Relaxed surfaces of BaMgTe2 (Pnma)

Miller indices refer to the conventional cell with roughly a = 8.2 Å, b = 4.7 Å, c = 15.2 Å. A slab's termination, or an adsorbate's site, needn't be the most stable one. Unless it was free, the lattice is the bulk crystal's, which may come from another functional.

A (101) slab (8 Ba, 8 Mg and 16 Te atoms), relaxed in r2SCAN+rVV10 with the first 14 atoms held:
32
Lattice="4.6322 0 0 0 16.9927 0 0 0 30.1551" pbc="T T F"
Te 3.474 11.279 12.447
Te 1.158 7.75 12.935
Mg 3.474 14.022 12.931
Ba 3.474 1.391 13.201
Te 1.158 15.626 13.266
Te 1.158 3.734 14.226
Ba 1.158 10.829 14.964
Ba 3.474 6.164 15.191
Te 3.474 13.259 15.929
Te 3.474 1.367 16.889
Ba 1.158 15.602 16.954
Mg 1.158 2.97 17.224
Te 3.474 9.243 17.22
Te 1.158 5.713 17.708
Ba 1.158 7.075 8.752
Te 3.474 9.484 8.804
Te 3.474 14.55 9.807
Ba 1.158 11.891 9.975
Te 1.158 1.729 10.441
Te 3.474 5.417 10.432
Mg 1.158 16.057 10.458
Mg 1.158 4.209 11.507
Mg 3.474 8.478 11.552
Mg 1.158 8.514 18.603
Mg 3.474 12.784 18.648
Mg 3.474 0.936 19.697
Te 1.158 11.575 19.723
Te 3.474 15.264 19.714
Ba 3.474 5.102 20.18
Te 1.158 2.443 20.348
Te 1.158 7.509 21.351
Ba 3.474 9.918 21.403

A (100) slab (8 Ba, 8 Mg and 16 Te atoms), relaxed in r2SCAN+rVV10 with the first 18 atoms held:
32
Lattice="4.6322 0 0 0 14.9867 0 0 0 33.8357" pbc="T T F"
Mg 1.158 5.885 12.202
Mg 3.474 9.101 13.625
Te 1.158 3.694 13.922
Ba 1.158 12.876 13.912
Te 1.158 7.845 14.676
Te 3.474 0.352 15.155
Ba 3.474 5.383 15.919
Te 3.474 11.188 15.909
Mg 1.158 1.608 16.206
Mg 3.474 13.379 17.629
Te 1.158 3.799 17.926
Ba 1.158 9.604 17.917
Te 1.158 14.635 18.681
Te 3.474 7.142 19.16
Ba 3.474 2.111 19.923
Te 3.474 11.292 19.914
Mg 1.158 5.885 20.211
Mg 3.474 9.101 21.634
Te 3.474 11.495 7.822
Ba 1.158 9.824 9.579
Mg 3.474 13.227 9.839
Te 1.158 14.751 10.797
Te 3.474 6.852 11.063
Te 3.474 11.211 11.939
Ba 3.474 1.954 12.06
Ba 1.158 13.032 21.776
Te 1.158 3.776 21.896
Te 1.158 8.135 22.773
Te 3.474 0.236 23.039
Mg 1.158 1.76 23.997
Ba 3.474 5.163 24.257
Te 1.158 3.492 26.014

A (001) slab (4 Ba, 4 Mg and 8 Te atoms), relaxed in r2SCAN+rVV10 with the first 6 atoms held:
16
Lattice="4.6322 0 0 0 8.0094 0 0 0 30.0834" pbc="T T F"
Ba 1.158 5.004 12.931
Mg 3.474 0.712 13.434
Te 1.158 1.763 14.69
Te 3.474 6.246 15.393
Mg 1.158 7.298 16.65
Ba 3.474 3.005 17.153
Te 1.158 5.739 7.943
Mg 3.474 5.08 9.222
Ba 1.158 0.814 9.611
Te 3.474 2.957 11.093
Te 3.474 7.028 11.364
Te 1.158 0.981 18.72
Te 1.158 5.053 18.99
Ba 3.474 7.195 20.472
Mg 1.158 2.929 20.861
Te 3.474 2.27 22.14

A (102) slab (16 Ba, 16 Mg and 32 Te atoms), relaxed in r2SCAN+rVV10 with the first 22 atoms held:
64
Lattice="9.2645 0 0 0 21.9364 0 0 0 26.7439" pbc="T T F"
Te 1.158 0.407 12.146
Te 5.79 0.407 12.146
Mg 1.158 3.501 12.183
Mg 5.79 3.501 12.183
Te 1.158 6.647 12.442
Te 5.79 6.647 12.442
Mg 1.158 19.591 12.57
Mg 5.79 19.591 12.57
Te 3.474 17.965 12.769
Te 8.106 17.965 12.769
Ba 1.158 10.216 13.372
Ba 5.79 10.216 13.372
Te 3.474 12.827 13.504
Te 8.106 12.827 13.504
Ba 1.158 15.375 13.719
Ba 5.79 15.375 13.719
Ba 3.474 0.712 14.743
Ba 8.106 0.712 14.743
Te 1.158 3.26 14.958
Te 5.79 3.26 14.958
Ba 3.474 5.872 15.089
Ba 8.106 5.872 15.089
Te 3.504 6.7 7.986
Te 8.076 6.7 7.986
Ba 5.79 4.367 8.184
Ba 5.79 9.091 8.548
Ba 1.158 8.907 8.697
Te 1.158 19.404 9.03
Te 5.79 19.425 8.982
Ba 3.48 17.034 9.506
Ba 8.101 17.034 9.506
Ba 3.466 21.776 9.833
Ba 8.114 21.776 9.833
Te 1.158 14.464 10.008
Te 5.79 14.454 10
Te 3.497 3.368 10.491
Te 8.084 3.368 10.491
Te 3.486 10.254 10.581
Te 8.095 10.254 10.581
Mg 3.472 12.993 10.747
Mg 8.109 12.993 10.747
Mg 3.454 6.223 10.795
Mg 8.126 6.223 10.795
Te 3.462 9.274 15.599
Te 8.118 9.274 15.599
Te 1.158 19.947 15.598
Te 5.79 19.956 15.58
Mg 3.48 18.411 15.679
Mg 8.101 18.411 15.679
Mg 3.55 12.12 16.315
Mg 8.031 12.12 16.315
Te 3.525 15.771 16.386
Te 8.055 15.771 16.386
Mg 1.158 8.981 17.24
Mg 5.79 9.074 17.311
Te 5.79 6.395 17.636
Te 1.158 6.35 17.667
Te 1.158 11.922 17.774
Mg 5.79 3.55 17.934
Te 5.79 11.885 17.879
Mg 1.158 3.512 17.955
Te 3.481 2.092 18.066
Te 8.1 2.092 18.066
Ba 1.158 15.167 18.524

A (111) slab (12 Ba, 12 Mg and 24 Te atoms), relaxed in r2SCAN+rVV10 with the first 18 atoms held:
48
Lattice="9.2525 0 0 2.3191 15.5139 0 0 0 27.5418" pbc="T T F"
Ba 8.967 12.827 11.774
Ba 0.285 1.651 11.894
Mg 4.59 13.275 12.043
Te 6.079 10.936 12.308
Mg 8.057 8.625 12.874
Ba 3.181 9.148 12.865
Te 6.64 2.922 13.27
Te 10.199 6.412 13.564
Te 6.732 14.848 13.746
Te 2.52 14.107 13.796
Te 5.987 7.029 13.978
Te 9.546 10.519 14.272
Ba 3.752 4.293 14.677
Mg 8.129 4.816 14.668
Te 0.854 2.505 15.233
Mg 2.343 0.166 15.499
Ba 6.648 11.79 15.647
Ba 7.219 0.614 15.768
Te 8 12.203 7.814
Ba 10.912 13.991 8.049
Mg 6.968 14.432 8.844
Ba 5.569 10.132 9.102
Te 8.812 3.924 9.444
Mg 10.551 9.083 9.481
Te 3.363 7.34 9.679
Te 4.51 14.946 9.797
Te 6.671 0.376 9.963
Te 8.136 8.148 10.113
Te 2.446 11.467 10.109
Mg 1.32 5.515 10.736
Ba 6.114 5.304 10.787
Te 3.205 3.44 11.379
Mg 4.809 1.325 11.811
Mg 2.124 12.116 15.731
Te 3.729 10.001 16.163
Mg 5.613 7.926 16.805
Ba 10.071 8.137 16.755
Te 4.488 1.974 17.432
Te 8.05 5.293 17.429
Te 9.515 13.065 17.579
Te 4.742 14.009 17.745
Te 3.57 6.101 17.862
Mg 5.634 4.358 18.061
Te 7.374 9.517 18.098
Ba 1.364 3.309 18.44
Mg 2.285 14.523 18.698
Ba 7.593 14.964 19.493
Te 8.186 1.238 19.728

A (103) slab (24 Ba, 24 Mg and 48 Te atoms), relaxed in r2SCAN+rVV10 with the first 36 atoms held:
96
Lattice="9.2645 0 0 0 28.3188 0 0 0 29.6567" pbc="T T F"
Te 1.158 6.264 12.139
Te 5.79 6.264 12.139
Mg 1.158 3.645 13.087
Mg 5.79 3.645 13.087
Te 3.474 22.055 13.279
Te 8.106 22.055 13.279
Te 3.474 2.088 13.597
Te 8.106 2.088 13.597
Mg 3.474 19.012 13.841
Mg 8.106 19.012 13.841
Ba 3.474 12.195 13.971
Ba 8.106 12.195 13.971
Te 3.474 15.875 14.194
Te 8.106 15.875 14.194
Te 1.158 9.607 14.347
Te 5.79 9.607 14.347
Ba 3.474 7.065 14.628
Ba 8.106 7.065 14.628
Ba 1.158 28.05 15.029
Ba 5.79 28.05 15.029
Te 3.474 25.508 15.31
Te 8.106 25.508 15.31
Te 1.158 19.239 15.463
Te 5.79 19.239 15.463
Ba 1.158 22.92 15.685
Ba 5.79 22.92 15.685
Mg 1.158 16.103 15.816
Mg 5.79 16.103 15.816
Te 1.158 4.708 16.06
Te 5.79 4.708 16.06
Te 1.158 13.06 16.377
Te 5.79 13.06 16.377
Mg 3.474 3.151 16.569
Mg 8.106 3.151 16.569
Te 3.474 0.532 17.518
Te 8.106 0.532 17.518
Te 5.795 27.628 7.888
Te 3.471 14.882 8.981
Mg 5.791 25.349 9.228
Te 3.533 23.56 9.405
Te 8.05 23.563 9.4
Mg 1.16 24.817 9.527
Ba 3.452 5.464 9.847
Mg 3.483 12.312 9.803
Te 1.18 2.85 9.851
Ba 8.133 5.334 9.865
Te 8.112 8.922 9.942
Te 3.482 9.333 9.903
Te 5.76 3.018 10.046
Mg 8.092 11.579 10.141
Ba 3.621 0.469 10.265
Ba 7.954 0.49 10.264
Ba 1.144 21.131 10.892
Ba 5.801 21.169 10.89
Te 8.105 18.566 11.001
Te 3.475 18.676 11.049
Te 1.052 12.525 11.339
Ba 1.284 16.076 11.332
Ba 5.663 16.081 11.334
Te 5.894 12.546 11.353
Mg 5.745 9.221 11.544
Mg 1.208 9.317 11.53
Te 1.155 26.44 11.731
Te 5.789 26.324 11.968
Mg 3.498 24.686 12.315
Mg 8.083 24.696 12.318
Mg 1.134 10.429 17.342
Mg 5.814 10.419 17.338
Te 8.108 8.791 17.689
Te 3.477 8.674 17.926
Mg 3.424 25.797 18.126
Mg 8.151 25.894 18.113
Ba 3.348 19.039 18.324
Ba 8.233 19.033 18.322
Te 3.58 22.589 18.317
Te 8.002 22.569 18.303
Te 1.157 16.439 18.608
Te 5.792 16.549 18.656
Ba 8.095 13.946 18.766
Ba 3.488 13.983 18.764
Ba 1.012 6.327 19.392
Ba 5.943 6.306 19.393
Mg 5.805 23.536 19.516
Te 8.137 3.778 19.611
Te 5.784 26.192 19.715
Ba 1.18 1.332 19.81
Ba 5.763 1.462 19.791
Te 3.452 3.946 19.806
Te 1.15 25.782 19.754
Mg 1.149 22.802 19.854
Mg 3.472 10.298 20.13
Te 1.1 11.555 20.252
Te 5.847 11.552 20.256
Mg 8.106 9.766 20.429
Te 1.161 20.233 20.676
Te 8.102 7.487 21.769
